Relaxed structures: In0.25Ga0.75As0.1875Sb0.8125/Al0.25Ga0.75Sb on GaSb(001)

Each layer is strained to the substrate's lattice, and an alloy is one quasirandom cell.

A superlattice of the two layers (Al7As4Ga34In7Sb44), relaxed in r2SCAN:
96
Lattice="8.6394 0 0 0 8.6394 0 0 0 36.8558" pbc="T T T"
Ga 4.331 4.347 0.722
Ga 8.625 4.361 0.694
In 0.101 8.609 0.771
Ga 4.231 8.6 0.788
Sb 2.15 4.406 2.204
Sb 6.488 4.397 2.254
As 2.254 8.543 2.287
Sb 6.402 8.572 2.28
In 2.166 2.085 3.775
Ga 6.473 6.497 3.846
Ga 2.184 6.551 3.76
In 6.49 2.156 3.921
Sb 0.023 6.513 5.33
Sb 4.311 6.499 5.347
Sb 0.056 2.126 5.595
Sb 4.277 2.133 5.56
Ga 0 4.402 6.941
Ga 4.32 4.374 6.9
Ga 0.087 8.548 7.039
Ga 4.243 8.575 7.005
Sb 2.191 4.442 8.398
As 2.185 8.5 8.407
Sb 6.443 4.359 8.471
Sb 6.463 8.608 8.485
In 2.174 2.066 9.857
Ga 2.263 6.561 9.945
Ga 6.448 2.156 9.971
Ga 6.353 6.496 10.046
Sb 0.021 6.454 11.363
As 4.277 6.527 11.443
Sb 8.579 2.211 11.502
Sb 4.361 2.13 11.575
Ga 4.301 4.476 12.869
Ga 0.01 4.389 12.955
Ga 4.258 8.495 13.005
In 0.081 8.59 13.116
Sb 2.183 4.425 14.443
Sb 6.453 4.462 14.424
As 2.295 8.517 14.538
Sb 6.365 8.518 14.588
In 2.229 2.083 15.993
Ga 2.196 6.543 16.032
In 6.428 2.215 16.068
Ga 6.459 6.442 16.152
Sb 0.032 6.491 17.593
Sb 0.026 2.162 17.7
Sb 4.299 6.464 17.659
Sb 4.305 2.167 17.823
Ga 0.03 4.353 19.169
Al -0.001 8.62 19.193
Ga 4.329 8.593 19.236
Ga 4.294 4.359 19.255
Sb 6.501 4.339 20.717
Sb 2.159 8.62 20.742
Sb 2.14 4.338 20.762
Sb 6.487 8.617 20.755
Al 2.159 2.154 22.267
Ga 6.486 2.168 22.25
Al 2.155 6.484 22.305
Ga 6.492 6.467 22.285
Sb 4.335 2.163 23.796
Sb 8.63 2.158 23.804
Sb 4.339 6.475 23.812
Sb 8.627 6.478 23.828
Ga 4.332 0 25.329
Ga 8.63 0.001 25.336
Ga 4.329 4.318 25.332
Ga 8.633 4.316 25.338
Sb 2.164 4.323 26.848
Sb 2.16 8.63 26.847
Sb 6.482 0 26.864
Sb 6.478 4.315 26.864
Al 2.156 2.159 28.381
Ga 6.478 2.157 28.381
Ga 2.158 6.474 28.383
Ga 6.48 6.477 28.382
Sb 4.33 2.149 29.902
Sb 8.624 2.168 29.911
Sb 4.324 6.486 29.905
Sb 8.633 6.47 29.916
Ga 4.325 0.002 31.441
Al 8.632 0.005 31.446
Ga 4.339 4.313 31.402
Ga 8.621 4.314 31.451
Sb 2.186 4.306 32.914
Sb 2.169 0.013 32.969
Sb 6.465 0.009 32.987
Sb 6.451 4.307 32.985
Al 2.181 6.455 34.449
Al 2.183 2.185 34.501
Ga 6.445 2.152 34.546
Ga 6.444 6.483 34.492
Sb 0.001 6.416 35.933
Sb 0.005 2.235 36.009
Sb 4.304 6.487 36.041
Sb 4.301 2.142 36.114
